Relaxed structures from a DFT study of Hf(OiPr)4 adsorbed on β-Si3N4(0001) with 6.0 F and 6.0 NH per nm²

They can include metastable forms and reference structures, such as a clean host or a free molecule. Learned potentials proposed many of the starting structures, and made any amorphous part.

A slab (C12F9H55HfN60O4Si45), relaxed in r2SCAN+rVV10 with the first 60 atoms held:
186
Lattice="13.1581 0 0 -6.5791 11.3953 0 0 0 32" pbc="T T F"
H 10.907 0.976 5
H 6.859 1.361 5
H 1.971 1.461 5
H 4.328 4.775 5
H 0.28 5.159 5
H 8.55 5.26 5
H -2.251 8.573 5
H 6.859 8.957 5
H 1.971 9.058 5
H 4.546 1.866 5.36
H -0.657 2.727 5.36
H 9.268 3.005 5.359
H -2.033 5.664 5.36
H 5.922 6.525 5.36
H 2.689 6.803 5.359
H 4.546 9.463 5.36
H -0.657 10.323 5.36
H -3.89 10.602 5.359
N 8.772 0 6.197
Si 10.487 0.212 6.197
Si 7.731 1.379 6.197
Si 1.52 2.207 6.197
N -0.203 2.392 6.197
N 4.609 2.426 6.197
N 8.752 2.779 6.197
N 2.193 3.798 6.197
Si 3.908 4.011 6.197
Si 1.152 5.177 6.197
Si 8.099 6.006 6.197
N -1.97 6.225 6.197
N 6.376 6.191 6.197
N 2.173 6.577 6.197
N -4.386 7.597 6.197
Si -2.672 7.809 6.197
Si 7.731 8.975 6.197
Si 1.52 9.804 6.197
N -0.203 9.989 6.197
N 4.609 10.023 6.197
N -4.406 10.375 6.197
N 4.386 0 7.649
N 10.985 1.02 7.649
N 1.97 1.372 7.649
N 6.782 1.406 7.649
Si 5.059 1.591 7.649
Si -1.152 2.42 7.649
Si 9.251 3.586 7.649
N -2.193 3.799 7.649
N 4.406 4.818 7.649
N 0.203 5.205 7.649
N 8.549 5.171 7.649
Si -1.52 5.389 7.649
Si 5.427 6.218 7.649
Si 2.672 7.384 7.649
N 4.386 7.597 7.649
N -2.173 8.617 7.649
N 1.97 8.969 7.649
N 6.782 9.003 7.649
Si 5.059 9.188 7.649
Si -1.152 10.017 7.649
Si -3.908 11.183 7.649
Si 10.489 0.2 9.093
Si 7.739 1.384 9.091
Si 1.509 2.21 9.092
N -0.219 2.384 9.105
N 4.621 2.416 9.105
N 8.756 2.793 9.103
N 2.192 3.797 9.103
Si 3.908 4 9.084
Si 1.159 5.186 9.092
Si 8.088 6.01 9.091
N -1.958 6.215 9.103
N 6.36 6.186 9.107
N 2.175 6.594 9.106
N -4.386 7.598 9.105
Si -2.67 7.8 9.092
Si 7.737 8.983 9.093
Si 1.51 9.806 9.093
N -0.219 9.985 9.104
N 4.621 10.011 9.105
N -4.403 10.392 9.105
N 2.193 11.394 9.105
N 10.95 1.025 10.538
N 1.995 1.399 10.538
N 6.793 1.372 10.536
N 4.364 4.832 10.52
N 0.212 5.165 10.533
N 8.582 5.198 10.53
N -2.208 8.628 10.537
N 1.991 8.993 10.537
N 6.791 8.968 10.537
Si 5.079 1.592 10.573
Si -1.163 2.404 10.57
Si 9.245 3.603 10.568
Si -1.503 5.387 10.569
Si 5.421 6.208 10.581
Si 2.659 7.395 10.583
Si 5.073 9.182 10.573
Si -1.163 10.006 10.57
Si -3.913 11.199 10.571
N 4.387 0.004 10.676
N -2.192 3.797 10.675
N 4.382 7.595 10.678
N -0.145 2.344 11.947
N 4.621 2.516 11.945
N 8.687 2.745 11.943
Si 3.863 4.021 11.94
N -1.966 6.301 11.943
N -0.143 9.953 11.947
N 4.608 10.093 11.948
N -4.467 10.338 11.943
Si 10.465 0.227 11.982
Si 7.728 1.351 11.978
Si 1.54 2.211 11.984
Si 1.139 5.149 11.984
Si 8.127 6.014 11.975
N 6.445 6.15 11.951
N 2.094 6.542 11.957
Si -2.694 7.829 11.981
Si 7.725 8.947 11.982
Si 1.545 9.816 11.979
N 8.771 0.001 12.134
N 2.185 3.794 12.136
N -4.385 7.597 12.137
H 4.645 2.025 12.832
H -0.61 2.604 12.808
H 9.134 3.026 12.807
H -1.957 5.771 12.804
H 2.547 6.759 12.844
H 4.609 9.555 12.807
H -0.606 10.213 12.808
H -4.03 10.625 12.81
H 6.016 6.334 12.86
F 4.332 4.976 13.155
F 0.147 5.082 13.232
F 8.654 5.188 13.237
F 10.92 1.07 13.258
F 6.768 1.329 13.253
F 2.038 1.39 13.256
F -2.233 8.665 13.261
F 6.775 8.947 13.261
F 2.044 9.002 13.253
H 4.425 1.223 14.729
H 0.861 7.072 14.685
H 7.678 7.037 14.813
O 2.636 6.114 14.947
O 5.87 6.116 14.99
O 4.228 3.213 15.128
Hf 4.247 5.134 15.506
C 1.503 6.754 15.517
C 4.382 1.896 15.603
C 7.016 6.676 15.611
H 6.528 2.057 15.724
H 2.498 8.662 15.654
H 8.007 4.767 15.753
H 0.458 4.889 15.797
H 2.264 1.605 15.853
H 6.072 8.595 15.878
C 1.938 7.983 16.297
C 3.177 1.5 16.439
C 5.693 1.767 16.363
C 7.752 5.606 16.402
C 0.734 5.767 16.381
C 6.615 7.86 16.474
H 5.854 0.74 16.7
H 1.071 8.518 16.692
H 3.257 0.464 16.776
H 8.673 6.002 16.835
H -0.176 6.222 16.777
H 7.494 8.345 16.905
H 2.572 7.687 17.134
H 5.679 2.421 17.238
H 7.119 5.24 17.216
H 1.355 5.447 17.224
H 3.106 2.146 17.317
H 5.97 7.524 17.291
O 4.277 5.24 17.411
C 4.475 5.292 18.806
H 4.169 7.431 18.908
H 4.469 3.142 19.047
H 5.558 5.367 18.983
H 2.721 6.467 19.239
H 2.889 3.912 19.266
C 3.801 6.523 19.387
C 3.961 4.017 19.452
H 4.125 4.042 20.531
H 4 6.594 20.458

A slab (C12F9H55HfN60O4Si45), relaxed in r2SCAN+rVV10 with the first 60 atoms held:
186
Lattice="13.1581 0 0 -6.5791 11.3953 0 0 0 32" pbc="T T F"
H 10.907 0.976 5
H 6.859 1.361 5
H 1.971 1.461 5
H 4.328 4.775 5
H 0.28 5.159 5
H 8.55 5.26 5
H -2.251 8.573 5
H 6.859 8.957 5
H 1.971 9.058 5
H 4.546 1.866 5.36
H -0.657 2.727 5.36
H 9.268 3.005 5.359
H -2.033 5.664 5.36
H 5.922 6.525 5.36
H 2.689 6.803 5.359
H 4.546 9.463 5.36
H -0.657 10.323 5.36
H -3.89 10.602 5.359
N 8.772 0 6.197
Si 10.487 0.212 6.197
Si 7.731 1.379 6.197
Si 1.52 2.207 6.197
N -0.203 2.392 6.197
N 4.609 2.426 6.197
N 8.752 2.779 6.197
N 2.193 3.798 6.197
Si 3.908 4.011 6.197
Si 1.152 5.177 6.197
Si 8.099 6.006 6.197
N -1.97 6.225 6.197
N 6.376 6.191 6.197
N 2.173 6.577 6.197
N -4.386 7.597 6.197
Si -2.672 7.809 6.197
Si 7.731 8.975 6.197
Si 1.52 9.804 6.197
N -0.203 9.989 6.197
N 4.609 10.023 6.197
N -4.406 10.375 6.197
N 4.386 0 7.649
N 10.985 1.02 7.649
N 1.97 1.372 7.649
N 6.782 1.406 7.649
Si 5.059 1.591 7.649
Si -1.152 2.42 7.649
Si 9.251 3.586 7.649
N -2.193 3.799 7.649
N 4.406 4.818 7.649
N 0.203 5.205 7.649
N 8.549 5.171 7.649
Si -1.52 5.389 7.649
Si 5.427 6.218 7.649
Si 2.672 7.384 7.649
N 4.386 7.597 7.649
N -2.173 8.617 7.649
N 1.97 8.969 7.649
N 6.782 9.003 7.649
Si 5.059 9.188 7.649
Si -1.152 10.017 7.649
Si -3.908 11.183 7.649
N 8.773 0 9.104
Si 10.489 0.203 9.092
Si 7.74 1.387 9.092
Si 1.508 2.212 9.092
N -0.219 2.389 9.104
N 4.62 2.416 9.104
N 8.756 2.796 9.108
N 2.192 3.8 9.104
Si 3.908 4 9.092
Si 1.157 5.185 9.093
Si 8.089 6.01 9.086
N -1.956 6.214 9.107
N 6.36 6.185 9.107
N 2.176 6.593 9.104
N -4.386 7.598 9.104
Si -2.668 7.798 9.092
Si 7.739 8.983 9.091
Si 1.51 9.808 9.092
N -0.218 9.983 9.103
N 4.62 10.012 9.103
N -4.404 10.392 9.104
N 10.95 1.03 10.534
N 1.993 1.4 10.536
N 6.791 1.366 10.533
N 4.37 4.824 10.537
N 0.214 5.175 10.539
N 8.58 5.201 10.529
N -2.211 8.628 10.533
N 1.995 8.994 10.537
N 6.792 8.969 10.534
Si 5.078 1.587 10.568
Si -1.164 2.411 10.572
Si 9.244 3.598 10.584
Si -1.505 5.394 10.583
Si 5.415 6.201 10.575
Si 2.665 7.399 10.571
Si 5.074 9.183 10.568
Si -1.162 10.002 10.569
Si -3.913 11.202 10.568
N 4.386 0 10.672
N -2.193 3.803 10.677
N 4.386 7.594 10.674
N -0.142 2.358 11.946
N 4.612 2.496 11.943
Si 8.121 6.044 11.946
N 2.112 6.542 11.948
N -0.14 9.948 11.943
N 4.603 10.092 11.938
N -4.473 10.35 11.943
Si 10.464 0.23 11.976
Si 7.725 1.354 11.979
Si 1.543 2.218 11.981
N 8.683 2.744 11.956
Si 3.886 4.022 11.979
Si 1.15 5.148 11.98
N 6.439 6.142 11.951
N -1.964 6.308 11.957
Si -2.69 7.833 11.983
Si 7.725 8.96 11.977
Si 1.547 9.816 11.981
N 8.772 0.002 12.136
N 2.194 3.797 12.133
N -4.388 7.608 12.137
H 4.644 1.974 12.809
H -0.608 2.628 12.804
H -1.981 5.814 12.849
H 6.002 6.344 12.844
H 2.576 6.808 12.808
H 4.623 9.569 12.805
H -0.604 10.206 12.805
H -4.019 10.623 12.806
H 9.06 3.018 12.866
F 10.95 1.054 13.248
F 6.751 1.311 13.245
F 8.679 5.177 13.192
F -2.247 8.72 13.234
F 6.758 8.953 13.243
F 2.042 1.401 13.258
F 4.347 4.86 13.254
F 0.195 5.118 13.255
F 2.041 8.999 13.261
H -0.771 7.04 14.681
H 5.179 7.617 14.672
H 8.927 1.2 14.775
O 9.001 3.228 14.955
O -2.519 6.036 14.96
O 7.331 6.149 15.276
H 4.689 6.076 15.405
Hf 8.997 5.118 15.517
C -1.388 6.692 15.519
H 11.164 1.823 15.596
C 9.012 1.949 15.572
C 5.133 7.051 15.607
H 7.243 8.827 15.552
H -0.296 4.846 15.75
H -2.44 8.564 15.724
H 6.889 1.979 15.934
C 6.532 6.893 16.181
C 10.332 1.734 16.295
H 4.487 7.594 16.3
C -1.834 7.894 16.334
C -0.581 5.709 16.351
C 7.81 1.805 16.492
C 7.182 8.238 16.468
H 0.328 6.179 16.734
H -0.972 8.449 16.712
H 10.371 0.742 16.751
H 7.768 0.804 16.927
H 8.194 8.1 16.855
H 10.455 2.483 17.08
H 6.454 6.332 17.127
H -1.177 5.365 17.201
H -2.43 7.563 17.19
H 6.607 8.801 17.208
H 7.868 2.533 17.307
O 9.062 5.047 17.421
C 8.806 4.995 18.809
H 7.766 4.665 18.942
H 8.303 7.094 18.921
H 9.571 2.986 19.069
H -2.387 4.268 19.306
H -3.166 6.723 19.311
C 8.96 6.379 19.416
C 9.728 3.986 19.472
H 9.546 3.955 20.548
H 8.711 6.358 20.479

A slab (C12F9H55HfN60O4Si45), relaxed in r2SCAN+rVV10 with the first 60 atoms held:
186
Lattice="13.1581 0 0 -6.5791 11.3953 0 0 0 32" pbc="T T F"
H 10.907 0.976 5
H 6.859 1.361 5
H 1.971 1.461 5
H 4.328 4.775 5
H 0.28 5.159 5
H 8.55 5.26 5
H -2.251 8.573 5
H 6.859 8.957 5
H 1.971 9.058 5
H 4.546 1.866 5.36
H -0.657 2.727 5.36
H 9.268 3.005 5.359
H -2.033 5.664 5.36
H 5.922 6.525 5.36
H 2.689 6.803 5.359
H 4.546 9.463 5.36
H -0.657 10.323 5.36
H -3.89 10.602 5.359
N 8.772 0 6.197
Si 10.487 0.212 6.197
Si 7.731 1.379 6.197
Si 1.52 2.207 6.197
N -0.203 2.392 6.197
N 4.609 2.426 6.197
N 8.752 2.779 6.197
N 2.193 3.798 6.197
Si 3.908 4.011 6.197
Si 1.152 5.177 6.197
Si 8.099 6.006 6.197
N -1.97 6.225 6.197
N 6.376 6.191 6.197
N 2.173 6.577 6.197
N -4.386 7.597 6.197
Si -2.672 7.809 6.197
Si 7.731 8.975 6.197
Si 1.52 9.804 6.197
N -0.203 9.989 6.197
N 4.609 10.023 6.197
N -4.406 10.375 6.197
N 4.386 0 7.649
N 10.985 1.02 7.649
N 1.97 1.372 7.649
N 6.782 1.406 7.649
Si 5.059 1.591 7.649
Si -1.152 2.42 7.649
Si 9.251 3.586 7.649
N -2.193 3.799 7.649
N 4.406 4.818 7.649
N 0.203 5.205 7.649
N 8.549 5.171 7.649
Si -1.52 5.389 7.649
Si 5.427 6.218 7.649
Si 2.672 7.384 7.649
N 4.386 7.597 7.649
N -2.173 8.617 7.649
N 1.97 8.969 7.649
N 6.782 9.003 7.649
Si 5.059 9.188 7.649
Si -1.152 10.017 7.649
Si -3.908 11.183 7.649
N 8.771 0.001 9.104
Si 10.487 0.202 9.091
Si 7.739 1.388 9.094
Si 1.509 2.21 9.093
N -0.219 2.386 9.105
N 4.622 2.415 9.106
N 8.756 2.796 9.109
N 2.192 3.797 9.104
Si 3.909 3.998 9.089
Si 1.159 5.183 9.091
Si 8.09 6.008 9.094
N -1.958 6.215 9.104
N 6.361 6.185 9.103
N 2.175 6.591 9.101
N -4.386 7.596 9.105
Si -2.669 7.8 9.093
Si 7.739 8.982 9.093
Si 1.508 9.81 9.09
N -0.22 9.985 9.105
N 4.621 10.014 9.103
N -4.402 10.391 9.105
N 10.948 1.027 10.534
N 1.996 1.399 10.537
N 6.796 1.374 10.541
N 4.368 4.828 10.528
N 0.212 5.17 10.535
N 8.569 5.195 10.54
N -2.21 8.626 10.539
N 1.993 8.995 10.53
N 6.793 8.969 10.536
Si 5.08 1.593 10.576
Si -1.165 2.406 10.571
Si 9.242 3.6 10.584
Si -1.505 5.387 10.571
Si 5.413 6.206 10.565
Si 2.665 7.402 10.563
Si 5.077 9.185 10.567
Si -1.162 10.004 10.574
Si -3.913 11.199 10.572
N 4.387 0.003 10.679
N -2.194 3.799 10.672
N 4.385 7.597 10.665
N -0.144 2.352 11.945
N 4.617 2.511 11.95
N 6.429 6.158 11.942
N -1.97 6.297 11.946
N 2.115 6.54 11.935
N -0.14 9.946 11.947
N 4.609 10.09 11.941
N -4.471 10.342 11.947
Si 10.466 0.225 11.977
Si 7.735 1.354 11.985
Si 1.541 2.215 11.981
N 8.697 2.744 11.963
Si 3.878 4.034 11.97
Si 1.15 5.152 11.974
Si 8.115 6.018 11.981
Si -2.696 7.826 11.983
Si 7.725 8.949 11.982
Si 1.547 9.811 11.976
N 2.189 3.796 12.133
N 8.769 7.597 12.136
N 2.194 11.391 12.138
H 4.618 1.984 12.816
H -0.613 2.571 12.816
H -1.966 5.768 12.811
H 5.965 6.41 12.805
H 2.559 6.822 12.8
H 4.637 9.571 12.81
H -0.603 10.182 12.817
H -4.029 10.624 12.813
H 9.121 3.013 12.851
F 10.943 1.054 13.247
F 4.314 4.913 13.23
F 2.051 8.97 13.233
F 6.771 1.324 13.257
F 2.038 1.399 13.258
F 0.207 5.153 13.259
F 8.586 5.198 13.259
F -2.235 8.666 13.259
F 6.766 8.926 13.256
H -2.003 3.855 13.791
H 6.004 3.613 14.472
C -2.124 3.802 14.887
H 3.497 10.597 14.906
H 0.93 10.866 14.941
H 3.717 2.778 15.031
H -3.032 5.761 15.039
H 4.908 1.454 15.065
H -0.961 1.988 15.108
O 9.818 3.131 15.132
H -0.006 3.486 15.229
H -1.262 5.764 15.221
C -2.179 5.217 15.447
C 4.601 2.387 15.541
C -0.96 3.015 15.474
C 5.74 3.394 15.514
H 3.361 9.013 15.697
H 0.766 9.28 15.721
H 4.497 5.148 15.754
C 3.435 10.088 15.871
C 0.916 10.346 15.903
O 6.873 2.834 16.134
C 5.371 4.69 16.218
H 6.202 5.397 16.173
H 4.35 10.296 16.428
H -2.293 5.17 16.532
H 0.076 10.729 16.485
H 4.325 2.162 16.574
Hf 8.696 2.478 16.585
H -1.055 2.988 16.564
C 2.225 10.605 16.633
O 8.955 0.59 16.854
H 5.145 4.489 17.268
H 2.188 10.112 17.615
O 9.185 3.402 18.195
H 9.467 6.014 18.676
H 7.163 4.965 18.983
H -2.251 5.124 19.2
C 9.053 4.045 19.441
C 9.862 5.331 19.432
H 7.023 3.362 19.719
C 7.584 4.298 19.738
H 9.463 3.373 20.208
H -3.344 5.826 20.404
H 7.458 4.758 20.719

A slab (C12F9H55HfN60O4Si45), relaxed in r2SCAN+rVV10 with the first 60 atoms held:
186
Lattice="13.1581 0 0 -6.5791 11.3953 0 0 0 32" pbc="T T F"
H 10.907 0.976 5
H 6.859 1.361 5
H 1.971 1.461 5
H 4.328 4.775 5
H 0.28 5.159 5
H 8.55 5.26 5
H -2.251 8.573 5
H 6.859 8.957 5
H 1.971 9.058 5
H 4.546 1.866 5.36
H -0.657 2.727 5.36
H 9.268 3.005 5.359
H -2.033 5.664 5.36
H 5.922 6.525 5.36
H 2.689 6.803 5.359
H 4.546 9.463 5.36
H -0.657 10.323 5.36
H -3.89 10.602 5.359
N 8.772 0 6.197
Si 10.487 0.212 6.197
Si 7.731 1.379 6.197
Si 1.52 2.207 6.197
N -0.203 2.392 6.197
N 4.609 2.426 6.197
N 8.752 2.779 6.197
N 2.193 3.798 6.197
Si 3.908 4.011 6.197
Si 1.152 5.177 6.197
Si 8.099 6.006 6.197
N -1.97 6.225 6.197
N 6.376 6.191 6.197
N 2.173 6.577 6.197
N -4.386 7.597 6.197
Si -2.672 7.809 6.197
Si 7.731 8.975 6.197
Si 1.52 9.804 6.197
N -0.203 9.989 6.197
N 4.609 10.023 6.197
N -4.406 10.375 6.197
N 4.386 0 7.649
N 10.985 1.02 7.649
N 1.97 1.372 7.649
N 6.782 1.406 7.649
Si 5.059 1.591 7.649
Si -1.152 2.42 7.649
Si 9.251 3.586 7.649
N -2.193 3.799 7.649
N 4.406 4.818 7.649
N 0.203 5.205 7.649
N 8.549 5.171 7.649
Si -1.52 5.389 7.649
Si 5.427 6.218 7.649
Si 2.672 7.384 7.649
N 4.386 7.597 7.649
N -2.173 8.617 7.649
N 1.97 8.969 7.649
N 6.782 9.003 7.649
Si 5.059 9.188 7.649
Si -1.152 10.017 7.649
Si -3.908 11.183 7.649
N 8.77 0.001 9.104
Si 10.486 0.202 9.091
Si 7.737 1.386 9.093
Si 1.51 2.212 9.086
N -0.218 2.386 9.106
N 4.623 2.416 9.107
N 8.755 2.794 9.104
N 2.192 3.799 9.102
Si 3.91 3.999 9.092
Si 1.159 5.185 9.093
Si 8.089 6.009 9.093
N -1.958 6.214 9.104
N 6.361 6.184 9.103
N 2.174 6.594 9.104
N -4.385 7.597 9.104
Si -2.669 7.8 9.093
Si 7.74 8.983 9.091
Si 1.508 9.808 9.092
N -0.22 9.984 9.105
N 4.619 10.013 9.103
N -4.402 10.392 9.108
N 10.947 1.028 10.535
N 2.009 1.404 10.525
N 6.792 1.374 10.537
N 4.368 4.83 10.531
N 0.212 5.17 10.537
N 8.575 5.196 10.537
N -2.209 8.628 10.537
N 1.993 8.996 10.536
N 6.79 8.96 10.528
Si 5.075 1.595 10.583
Si -1.162 2.403 10.575
Si 9.243 3.6 10.572
Si -1.505 5.385 10.57
Si 5.417 6.205 10.568
Si 2.664 7.402 10.569
Si 5.076 9.184 10.567
Si -1.163 10.007 10.573
Si -3.913 11.195 10.583
N 4.387 0.004 10.681
N 10.965 3.795 10.675
N 4.385 7.596 10.674
Si 1.547 2.243 11.944
N -0.134 2.334 11.944
N 8.685 2.743 11.949
N 6.441 6.148 11.943
N -1.973 6.296 11.943
N 2.102 6.551 11.946
N -0.141 9.95 11.948
N 4.613 10.097 11.942
Si 10.463 0.227 11.976
Si 7.727 1.347 11.979
N 4.62 2.515 11.959
Si 3.887 4.039 11.981
Si 1.143 5.159 11.983
Si 8.128 6.017 11.98
Si -2.693 7.828 11.982
Si 7.721 8.948 11.974
Si 1.545 9.813 11.982
N -4.483 10.343 11.954
N 2.192 3.81 12.133
N -4.387 7.599 12.135
N 2.194 11.393 12.132
H 4.631 2.017 12.845
H -0.56 2.512 12.847
H 9.141 3.016 12.811
H -1.946 5.772 12.809
H 5.978 6.415 12.803
H 2.554 6.828 12.808
H 4.641 9.572 12.807
H -0.605 10.22 12.807
H -4.12 10.629 12.864
F 10.923 1.071 13.249
F 6.766 1.304 13.247
F 2.129 1.383 13.187
F 4.327 4.934 13.226
F 6.737 8.897 13.23
F 0.184 5.143 13.256
F 8.625 5.201 13.259
F -2.218 8.653 13.26
F 2.048 8.998 13.258
H -1.399 3.244 14.688
H 5.88 3.769 14.703
H -4.289 8.821 14.767
O 0.373 2.282 14.994
O -4.398 10.838 15.03
O 3.684 2.334 15.265
Hf 2.01 1.336 15.538
H 6.344 2.253 15.484
C -0.776 2.903 15.533
H 3.731 4.991 15.574
C -4.372 9.538 15.594
H 11.332 1.029 15.744
C 5.889 3.228 15.651
H 6.637 9.419 15.681
H 0.216 4.807 15.755
H -2.241 9.586 15.914
C 4.48 3.069 16.192
C 11.577 1.903 16.348
C 7.49 9.268 16.342
H 6.508 3.783 16.36
C -0.383 4.121 16.353
C 3.817 4.404 16.49
C -3.149 9.384 16.483
H 10.647 2.349 16.707
H -1.268 4.651 16.713
H 7.463 8.241 16.715
H 2.813 4.253 16.896
H -3.084 8.371 16.886
H 4.537 2.492 17.127
H 12.162 1.58 17.214
H 0.204 3.807 17.221
H 4.397 4.976 17.219
H 7.402 9.947 17.192
H -3.203 10.086 17.319
O 1.856 1.351 17.438
C 1.594 1.553 18.809
H 0.087 0.007 18.893
H 0.855 2.364 18.89
H 3.259 2.902 19.088
H -4.867 10.864 19.349
C 1 0.294 19.416
H 3.627 1.202 19.429
C 2.866 1.981 19.52
H 0.757 0.457 20.468
H 2.671 2.152 20.58

A slab (C12F9H55HfN60O4Si45), relaxed in r2SCAN+rVV10 with the first 60 atoms held:
186
Lattice="13.1581 0 0 -6.5791 11.3953 0 0 0 32" pbc="T T F"
H 10.907 0.976 5
H 6.859 1.361 5
H 1.971 1.461 5
H 4.328 4.775 5
H 0.28 5.159 5
H 8.55 5.26 5
H -2.251 8.573 5
H 6.859 8.957 5
H 1.971 9.058 5
H 4.546 1.866 5.36
H -0.657 2.727 5.36
H 9.268 3.005 5.359
H -2.033 5.664 5.36
H 5.922 6.525 5.36
H 2.689 6.803 5.359
H 4.546 9.463 5.36
H -0.657 10.323 5.36
H -3.89 10.602 5.359
N 8.772 0 6.197
Si 10.487 0.212 6.197
Si 7.731 1.379 6.197
Si 1.52 2.207 6.197
N -0.203 2.392 6.197
N 4.609 2.426 6.197
N 8.752 2.779 6.197
N 2.193 3.798 6.197
Si 3.908 4.011 6.197
Si 1.152 5.177 6.197
Si 8.099 6.006 6.197
N -1.97 6.225 6.197
N 6.376 6.191 6.197
N 2.173 6.577 6.197
N -4.386 7.597 6.197
Si -2.672 7.809 6.197
Si 7.731 8.975 6.197
Si 1.52 9.804 6.197
N -0.203 9.989 6.197
N 4.609 10.023 6.197
N -4.406 10.375 6.197
N 4.386 0 7.649
N 10.985 1.02 7.649
N 1.97 1.372 7.649
N 6.782 1.406 7.649
Si 5.059 1.591 7.649
Si -1.152 2.42 7.649
Si 9.251 3.586 7.649
N -2.193 3.799 7.649
N 4.406 4.818 7.649
N 0.203 5.205 7.649
N 8.549 5.171 7.649
Si -1.52 5.389 7.649
Si 5.427 6.218 7.649
Si 2.672 7.384 7.649
N 4.386 7.597 7.649
N -2.173 8.617 7.649
N 1.97 8.969 7.649
N 6.782 9.003 7.649
Si 5.059 9.188 7.649
Si -1.152 10.017 7.649
Si -3.908 11.183 7.649
N 8.777 0.004 9.103
Si 10.496 0.201 9.095
Si 7.744 1.387 9.087
Si 1.513 2.215 9.091
N -0.217 2.387 9.104
N 4.627 2.422 9.101
N 8.757 2.798 9.106
N 2.199 3.801 9.11
Si 3.916 4.008 9.12
Si 1.16 5.18 9.087
Si 8.081 6.008 9.093
N -1.964 6.211 9.104
N 6.355 6.175 9.104
N 2.177 6.587 9.101
N 8.769 7.596 9.107
Si -2.673 7.797 9.091
Si 7.737 8.984 9.094
Si 1.514 9.811 9.085
N -0.215 9.985 9.101
N 4.626 10.015 9.102
N -4.402 10.391 9.104
N 10.969 1.015 10.546
N 2.002 1.404 10.534
N 6.798 1.377 10.53
N 0.206 5.146 10.52
N 8.554 5.197 10.545
N -2.205 8.624 10.534
N 2 8.998 10.523
N 6.794 8.979 10.541
Si 5.08 1.587 10.555
Si -1.156 2.404 10.575
Si 9.238 3.607 10.575
N 4.383 4.812 10.6
Si -1.504 5.382 10.567
Si 5.411 6.205 10.576
Si 2.665 7.398 10.566
N 4.383 7.594 10.632
Si 5.074 9.178 10.567
Si -1.159 10.001 10.564
Si -3.908 11.205 10.565
N 10.96 3.793 10.683
N -2.186 11.393 10.663
N -0.126 2.354 11.946
N 4.599 2.468 11.934
N -1.968 6.3 11.941
N 2.067 6.56 11.932
N -0.132 9.951 11.938
N -4.456 10.35 11.941
Si 10.487 0.207 11.988
Si 7.738 1.344 11.965
Si 1.563 2.231 11.978
N 8.676 2.753 11.954
Si 1.142 5.147 11.963
Si 8.107 6.037 11.98
N 6.423 6.197 11.956
Si -2.694 7.829 11.978
Si 7.732 8.966 11.984
Si 1.557 9.829 11.953
N 4.602 10.062 11.956
N 8.788 0.006 12.122
N 2.203 3.815 12.149
Si 3.914 4.017 12.084
N -4.385 7.608 12.136
H 5.937 6.659 12.728
H 4.571 1.883 12.757
H -0.585 2.62 12.809
H 9.188 2.977 12.798
H -1.963 5.768 12.802
H 2.272 7.01 12.818
H 4.507 9.463 12.774
H -0.587 10.228 12.799
H -4.031 10.646 12.81
F 6.779 1.287 13.24
F 2.077 1.401 13.243
F 0.14 5.085 13.204
F 8.624 5.21 13.249
F 2.079 9.021 13.22
F 10.934 1.062 13.26
F -2.228 8.666 13.257
F 6.812 8.96 13.28
H 6.29 3.847 13.45
O 4.372 4.637 13.578
F 4.417 7.342 13.708
H 0.007 7.662 14.143
C 5.589 4.103 14.245
H 4.699 2.125 14.566
H 6.353 6.131 14.627
O 1.701 6.883 14.937
H 5.122 9.616 14.961
C 5.259 2.892 15.099
C 6.2 5.178 15.13
C 0.429 7.474 15.138
H 1.163 3.664 15.183
Hf 3.515 6.41 15.248
H 1.192 9.493 15.336
H 6.192 2.439 15.438
H -0.503 5.54 15.416
H 7.179 4.835 15.466
H 3.485 9.985 15.542
H 2.286 2.386 15.665
C 4.534 9.907 15.834
C -0.482 6.519 15.893
H -1.498 6.92 15.921
C 0.57 8.79 15.886
C 1.562 3.112 16.038
H 4.67 3.202 15.956
H -0.414 9.238 16.042
H 5.62 5.321 16.052
H 4.875 10.891 16.162
O 3.214 4.827 16.358
H 6.73 8.365 16.409
H 0.742 2.568 16.515
O 4.162 7.633 16.564
H -0.134 6.399 16.922
H 1.027 8.613 16.864
C 4.711 8.879 16.941
C 2.222 4.07 17.017
C 6.176 8.685 17.296
H 1.455 4.761 17.397
H 6.615 9.619 17.653
H 4.166 9.213 17.834
H 3.569 2.608 17.869
H 6.285 7.928 18.072
C 2.834 3.343 18.205
H 2.063 2.817 18.774
H 3.332 4.052 18.867

The free adsorbate (C12H28HfO4), relaxed in r2SCAN+rVV10:
45
C12H28HfO4
Hf 0.088 0.011 -0.654
C -3.867 0.921 -0.78
C -2.691 1.681 -1.37
C -2.577 3.088 -0.804
O -1.502 0.978 -1.123
H -4.809 1.426 -1
H -3.757 0.852 0.305
H -3.91 -0.09 -1.188
H -2.822 1.747 -2.46
H -2.446 3.041 0.279
H -3.475 3.67 -1.021
H -1.717 3.602 -1.235
C 2.8 2.732 -0.627
C 2.869 1.489 -1.501
C 3.971 0.541 -1.057
O 1.632 0.821 -1.474
H 1.994 3.386 -0.96
H 3.738 3.29 -0.663
H 2.607 2.443 0.41
H 3.059 1.794 -2.539
H 3.985 -0.348 -1.689
H 3.796 0.229 -0.024
H 4.949 1.023 -1.112
C 1.555 -3.553 -0.954
C 0.119 -3.208 -1.315
C -0.881 -3.923 -0.42
O -0.074 -1.82 -1.221
H 1.754 -3.268 0.082
H 2.249 -3.012 -1.6
H 1.742 -4.623 -1.061
H -0.066 -3.501 -2.358
H -0.711 -3.644 0.622
H -1.9 -3.643 -0.69
H -0.782 -5.007 -0.511
C -0.441 -1.182 3.133
C 0.089 0.15 2.627
C -0.873 1.293 2.906
O 0.334 0.064 1.246
H 0.261 -1.983 2.9
H -1.396 -1.408 2.653
H -0.594 -1.156 4.214
H 1.047 0.362 3.121
H -0.472 2.231 2.517
H -1.046 1.407 3.978
H -1.831 1.099 2.417
